Relaxed structures from a DFT study of AlCpI adsorbed on Al/Rh-terminated RhAl(110)

They can include metastable forms and reference structures, such as a clean host or a free molecule. Learned potentials proposed many of the starting structures, and made any amorphous part.

A slab (Al33C5H5IRh32), relaxed in rev-vdW-DF2 with the first 32 atoms held:
76
Lattice="10.3569 0 0 -3.4523 9.7646 0 0 0 25" pbc="T T F"
Rh 0.863 1.221 6
Al 3.452 1.221 6
Rh 6.042 1.221 6
Al 8.631 1.221 6
Al 0 3.662 6
Rh 2.589 3.662 6
Al 5.178 3.662 6
Rh 7.768 3.662 6
Rh -0.863 6.103 6
Al 1.726 6.103 6
Rh 4.315 6.103 6
Al 6.905 6.103 6
Al -1.726 8.544 6
Rh 0.863 8.544 6
Al 3.452 8.544 6
Rh 6.042 8.544 6
Al 0 0 8.114
Rh 2.589 0 8.114
Al 5.178 0 8.114
Rh 7.768 0 8.114
Rh -0.863 2.441 8.114
Al 1.726 2.441 8.114
Rh 4.315 2.441 8.114
Al 6.905 2.441 8.114
Al -1.726 4.882 8.114
Rh 0.863 4.882 8.114
Al 3.452 4.882 8.114
Rh 6.042 4.882 8.114
Rh -2.589 7.324 8.114
Al 0 7.324 8.114
Rh 2.589 7.324 8.114
Al 5.179 7.324 8.114
Rh 0.835 1.241 10.211
Al 3.455 1.225 10.231
Rh 6.065 1.198 10.197
Rh 2.584 3.666 10.175
Al 5.164 3.66 10.247
Rh 7.788 3.654 10.201
Rh -0.877 6.115 10.189
Al 1.725 6.101 10.245
Rh 4.31 6.103 10.177
Al 6.899 6.1 10.238
Rh 0.869 8.538 10.178
Rh 6.033 8.553 10.21
Al 8.63 1.23 10.279
Al 0.006 3.67 10.269
Al -1.718 8.542 10.256
Al 3.443 8.544 10.266
Rh 2.61 0.021 12.231
Rh 4.298 2.425 12.249
Rh 6.029 4.884 12.245
Al 6.821 2.47 12.34
Rh 0.873 4.904 12.255
Rh 2.581 7.315 12.265
Al 5.134 7.314 12.321
Rh 7.741 7.285 12.311
Al -3.403 9.744 12.345
Rh 7.796 0.041 12.387
Rh 9.454 2.438 12.411
Al 1.744 2.465 12.403
Al -1.688 4.88 12.357
Al 0.009 7.334 12.423
Al 1.713 9.761 12.429
Al 3.444 4.858 12.467
H -2.814 9.529 14.421
C 7.807 0.884 14.498
C 8.617 2.12 14.544
C 5.25 9.532 14.5
C -0.37 1.75 14.629
C 10.078 0.287 14.76
H 4.923 8.541 14.831
H 6.796 0.846 14.904
H 8.218 3.063 14.921
H 0.41 2.429 14.972
I 7.51 6.687 15.014
Al 6.84 9.062 16.703

A slab (Al33C5H5IRh32), relaxed in rev-vdW-DF2 with the first 32 atoms held:
76
Lattice="10.3569 0 0 -3.4523 9.7646 0 0 0 25" pbc="T T F"
Rh 0.863 1.221 6
Al 3.452 1.221 6
Rh 6.042 1.221 6
Al 8.631 1.221 6
Al 0 3.662 6
Rh 2.589 3.662 6
Al 5.178 3.662 6
Rh 7.768 3.662 6
Rh -0.863 6.103 6
Al 1.726 6.103 6
Rh 4.315 6.103 6
Al 6.905 6.103 6
Al -1.726 8.544 6
Rh 0.863 8.544 6
Al 3.452 8.544 6
Rh 6.042 8.544 6
Al 0 0 8.114
Rh 2.589 0 8.114
Al 5.178 0 8.114
Rh 7.768 0 8.114
Rh -0.863 2.441 8.114
Al 1.726 2.441 8.114
Rh 4.315 2.441 8.114
Al 6.905 2.441 8.114
Al -1.726 4.882 8.114
Rh 0.863 4.882 8.114
Al 3.452 4.882 8.114
Rh 6.042 4.882 8.114
Rh -2.589 7.324 8.114
Al 0 7.324 8.114
Rh 2.589 7.324 8.114
Al 5.179 7.324 8.114
Rh 0.857 1.224 10.182
Rh 6.032 1.232 10.196
Al 8.639 1.233 10.233
Rh 2.615 3.648 10.21
Al 0.002 3.666 10.25
Rh 7.769 3.659 10.187
Rh -0.856 6.097 10.182
Rh 4.306 6.109 10.195
Al 6.91 6.106 10.243
Al -1.738 8.536 10.239
Rh 0.861 8.538 10.186
Al 3.445 8.537 10.245
Rh 6.028 8.553 10.19
Al 3.447 1.22 10.255
Al 5.182 3.662 10.266
Al 1.721 6.096 10.251
Rh 6.057 4.886 12.244
Rh -2.579 7.323 12.248
Rh -0.911 9.749 12.234
Al 5.125 0.008 12.336
Rh 9.481 2.438 12.256
Rh 4.289 2.451 12.347
Rh 0.875 4.888 12.26
Rh 2.598 7.366 12.319
Rh 4.281 9.757 12.27
Al 1.681 2.436 12.388
Al -1.712 4.895 12.431
Al 3.449 4.939 12.439
Al 5.224 7.312 12.445
Al 6.918 2.42 12.452
Al 0.006 7.309 12.461
Al 6.86 9.745 12.485
Al 3.419 8.687 14.316
H 3.882 2.714 14.503
C 4.686 1.983 14.713
H 3.487 0.109 14.905
C 4.443 0.622 15.015
C 5.986 2.325 15.232
H 6.423 3.323 15.213
C 5.601 0.097 15.678
C 6.528 1.201 15.836
I 4.955 7.457 15.994
H 7.495 1.141 16.333
H 2.089 9.013 16.369

A slab (Al33C5H5IRh32), relaxed in rev-vdW-DF2 with the first 32 atoms held:
76
Lattice="10.3569 0 0 -3.4523 9.7646 0 0 0 25" pbc="T T F"
Rh 0.863 1.221 6
Al 3.452 1.221 6
Rh 6.042 1.221 6
Al 8.631 1.221 6
Al 0 3.662 6
Rh 2.589 3.662 6
Al 5.178 3.662 6
Rh 7.768 3.662 6
Rh -0.863 6.103 6
Al 1.726 6.103 6
Rh 4.315 6.103 6
Al 6.905 6.103 6
Al -1.726 8.544 6
Rh 0.863 8.544 6
Al 3.452 8.544 6
Rh 6.042 8.544 6
Al 0 0 8.114
Rh 2.589 0 8.114
Al 5.178 0 8.114
Rh 7.768 0 8.114
Rh -0.863 2.441 8.114
Al 1.726 2.441 8.114
Rh 4.315 2.441 8.114
Al 6.905 2.441 8.114
Al -1.726 4.882 8.114
Rh 0.863 4.882 8.114
Al 3.452 4.882 8.114
Rh 6.042 4.882 8.114
Rh -2.589 7.324 8.114
Al 0 7.324 8.114
Rh 2.589 7.324 8.114
Al 5.179 7.324 8.114
Rh 0.862 1.22 10.186
Rh 6.043 1.228 10.197
Al -0.002 3.664 10.245
Rh 2.6 3.656 10.196
Rh 7.775 3.659 10.18
Rh -0.857 6.098 10.18
Rh 4.306 6.115 10.191
Al 6.916 6.101 10.238
Al -1.732 8.539 10.244
Rh 0.864 8.534 10.187
Al 3.454 8.543 10.25
Rh 6.026 8.553 10.194
Al 3.445 1.228 10.252
Al 8.634 1.221 10.267
Al 5.181 3.665 10.258
Al 1.723 6.102 10.264
Rh 6.054 4.892 12.244
Rh -2.584 7.321 12.248
Al 5.125 0.019 12.307
Rh -0.85 2.446 12.265
Rh 4.317 2.445 12.309
Rh 0.865 4.868 12.258
Rh 2.584 7.377 12.31
Rh -0.88 9.752 12.254
Rh 4.256 9.752 12.31
Al 1.707 2.442 12.408
Al 6.939 2.468 12.39
Al 3.454 4.918 12.37
Al -0.017 7.294 12.425
Al 5.248 7.288 12.426
Al 6.881 9.749 12.416
Al -1.724 4.893 12.465
I 3.643 8.402 14.703
H 5.476 1.34 15.05
C 4.414 1.569 15.114
H 4.391 3.812 15.107
C 3.838 2.876 15.159
C 3.369 0.621 15.35
C 2.443 2.729 15.428
H 0.036 9.306 15.401
C 2.157 1.34 15.521
H 1.723 3.54 15.523
H 1.179 0.902 15.707
Al 3.595 1.908 17.334

A slab (Al33C5H5IRh32), relaxed in rev-vdW-DF2 with the first 32 atoms held:
76
Lattice="10.3569 0 0 -3.4523 9.7646 0 0 0 25" pbc="T T F"
Rh 0.863 1.221 6
Al 3.452 1.221 6
Rh 6.042 1.221 6
Al 8.631 1.221 6
Al 0 3.662 6
Rh 2.589 3.662 6
Al 5.178 3.662 6
Rh 7.768 3.662 6
Rh -0.863 6.103 6
Al 1.726 6.103 6
Rh 4.315 6.103 6
Al 6.905 6.103 6
Al -1.726 8.544 6
Rh 0.863 8.544 6
Al 3.452 8.544 6
Rh 6.042 8.544 6
Al 0 0 8.114
Rh 2.589 0 8.114
Al 5.178 0 8.114
Rh 7.768 0 8.114
Rh -0.863 2.441 8.114
Al 1.726 2.441 8.114
Rh 4.315 2.441 8.114
Al 6.905 2.441 8.114
Al -1.726 4.882 8.114
Rh 0.863 4.882 8.114
Al 3.452 4.882 8.114
Rh 6.042 4.882 8.114
Rh -2.589 7.324 8.114
Al 0 7.324 8.114
Rh 2.589 7.324 8.114
Al 5.179 7.324 8.114
Rh 0.848 1.229 10.191
Al 3.454 1.22 10.242
Rh 6.058 1.212 10.189
Rh 7.781 3.65 10.19
Rh 2.576 3.673 10.191
Al 5.179 3.662 10.237
Rh -0.847 6.095 10.19
Rh 4.299 6.111 10.189
Al 6.904 6.104 10.242
Al -1.726 8.544 10.237
Rh 0.877 8.531 10.189
Al 3.453 8.544 10.247
Rh 6.028 8.557 10.189
Al 8.637 1.229 10.275
Al 0 3.662 10.255
Al 1.72 6.095 10.275
Rh 4.32 2.456 12.24
Rh 6.038 4.867 12.241
Rh -2.575 7.332 12.241
Rh -0.875 9.755 12.24
Rh -0.842 2.477 12.316
Rh 0.836 4.851 12.317
Rh 2.618 7.362 12.316
Rh 4.289 9.725 12.317
Al 5.123 0.039 12.382
Al 1.789 2.397 12.406
Al 6.903 2.433 12.444
Al 3.454 4.889 12.443
Al 8.57 4.925 12.401
Al 0.008 7.328 12.445
Al 5.236 7.283 12.383
Al 6.898 9.761 12.442
Al 3.455 8.546 14.325
I 0.044 3.631 14.716
H 7.074 1.064 16.195
H 4.654 6.58 16.181
H 1.959 6.784 16.158
C 4.082 7.505 16.219
C 2.661 7.612 16.212
C 4.623 8.822 16.23
C 2.324 8.997 16.215
H 5.679 9.081 16.2
H 1.319 9.411 16.175
C 3.537 9.745 16.229

A slab (Al33C5H5IRh32), relaxed in rev-vdW-DF2 with the first 32 atoms held:
76
Lattice="10.3569 0 0 -3.4523 9.7646 0 0 0 25" pbc="T T F"
Rh 0.863 1.221 6
Al 3.452 1.221 6
Rh 6.042 1.221 6
Al 8.631 1.221 6
Al 0 3.662 6
Rh 2.589 3.662 6
Al 5.178 3.662 6
Rh 7.768 3.662 6
Rh -0.863 6.103 6
Al 1.726 6.103 6
Rh 4.315 6.103 6
Al 6.905 6.103 6
Al -1.726 8.544 6
Rh 0.863 8.544 6
Al 3.452 8.544 6
Rh 6.042 8.544 6
Al 0 0 8.114
Rh 2.589 0 8.114
Al 5.178 0 8.114
Rh 7.768 0 8.114
Rh -0.863 2.441 8.114
Al 1.726 2.441 8.114
Rh 4.315 2.441 8.114
Al 6.905 2.441 8.114
Al -1.726 4.882 8.114
Rh 0.863 4.882 8.114
Al 3.452 4.882 8.114
Rh 6.042 4.882 8.114
Rh -2.589 7.324 8.114
Al 0 7.324 8.114
Rh 2.589 7.324 8.114
Al 5.179 7.324 8.114
Rh 0.851 1.227 10.185
Al 3.444 1.225 10.236
Rh 6.072 1.21 10.197
Rh 2.563 3.677 10.192
Al 5.18 3.663 10.231
Rh 7.779 3.653 10.183
Rh -0.84 6.082 10.193
Rh 4.303 6.118 10.185
Al 6.909 6.098 10.236
Al -1.729 8.546 10.234
Rh 0.872 8.534 10.175
Rh 6.015 8.565 10.209
Al 8.627 1.217 10.287
Al -0.002 3.658 10.272
Al 1.719 6.096 10.273
Al 3.459 8.557 10.271
Rh 2.576 0.001 12.246
Rh 4.314 2.455 12.228
Rh 6.041 4.87 12.237
Rh -2.584 7.328 12.226
Al 5.11 0.051 12.322
Rh 9.488 2.436 12.278
Rh 2.593 7.36 12.3
Al 1.75 2.424 12.413
Al 6.892 2.451 12.42
Rh 0.86 4.886 12.365
Al 3.471 4.871 12.364
Al 8.604 4.9 12.405
Al -0.032 7.345 12.387
Al 5.231 7.277 12.399
Rh 4.279 9.721 12.432
Al -3.443 9.756 12.413
C 2.82 7.833 14.495
C 3.271 9.226 14.53
H 1.77 7.579 14.69
H 6.049 0.29 14.761
C 4.666 9.238 14.847
H 4.045 5.946 14.888
C 3.963 7.036 14.955
H 8.683 0.36 15.129
C 5.071 7.887 15.108
I 0.926 4.779 15.168
H 6.081 7.568 15.358
Al 2.463 6.624 16.794

A slab (Al33C5H5IRh32), relaxed in rev-vdW-DF2 with the first 32 atoms held:
76
Lattice="10.3569 0 0 -3.4523 9.7646 0 0 0 25" pbc="T T F"
Rh 0.863 1.221 6
Al 3.452 1.221 6
Rh 6.042 1.221 6
Al 8.631 1.221 6
Al 0 3.662 6
Rh 2.589 3.662 6
Al 5.178 3.662 6
Rh 7.768 3.662 6
Rh -0.863 6.103 6
Al 1.726 6.103 6
Rh 4.315 6.103 6
Al 6.905 6.103 6
Al -1.726 8.544 6
Rh 0.863 8.544 6
Al 3.452 8.544 6
Rh 6.042 8.544 6
Al 0 0 8.114
Rh 2.589 0 8.114
Al 5.178 0 8.114
Rh 7.768 0 8.114
Rh -0.863 2.441 8.114
Al 1.726 2.441 8.114
Rh 4.315 2.441 8.114
Al 6.905 2.441 8.114
Al -1.726 4.882 8.114
Rh 0.863 4.882 8.114
Al 3.452 4.882 8.114
Rh 6.042 4.882 8.114
Rh -2.589 7.324 8.114
Al 0 7.324 8.114
Rh 2.589 7.324 8.114
Al 5.179 7.324 8.114
Rh 0.885 1.206 10.211
Rh 6.023 1.242 10.207
Al 8.626 1.21 10.225
Rh 2.611 3.646 10.211
Al -0.007 3.667 10.243
Rh 7.766 3.66 10.18
Rh -0.862 6.105 10.18
Al 1.734 6.111 10.225
Rh 4.318 6.098 10.18
Al 6.903 6.105 10.249
Al 3.462 8.537 10.244
Rh 6.047 8.543 10.18
Rh 0.837 8.555 10.207
Al 3.458 1.217 10.273
Al 5.185 3.668 10.267
Al -1.729 8.537 10.268
Rh 7.787 0.015 12.244
Rh 2.582 7.301 12.243
Rh -0.864 2.46 12.272
Rh 0.845 4.877 12.272
Rh 6.038 4.893 12.259
Rh 7.757 7.325 12.259
Al 1.801 9.712 12.34
Al -0.008 0.021 12.415
Rh 2.628 0.013 12.402
Al 1.739 2.432 12.372
Rh 4.316 2.403 12.401
Al 6.944 2.463 12.435
Al 3.429 4.884 12.415
Al 8.608 4.899 12.433
Al -0.007 7.28 12.435
Al 5.17 7.33 12.432
Al 0.293 3.454 14.252
C 3.498 0.287 14.471
C 2.132 0.705 14.514
C 4.352 1.498 14.47
C 3.5 2.645 14.513
C 2.066 2.204 14.688
H 1.355 0.069 14.941
H 5.365 1.484 14.877
H 3.837 3.592 14.938
H 0.4 9.104 14.877
H 1.754 2.424 15.731
I -0.637 4.111 16.514
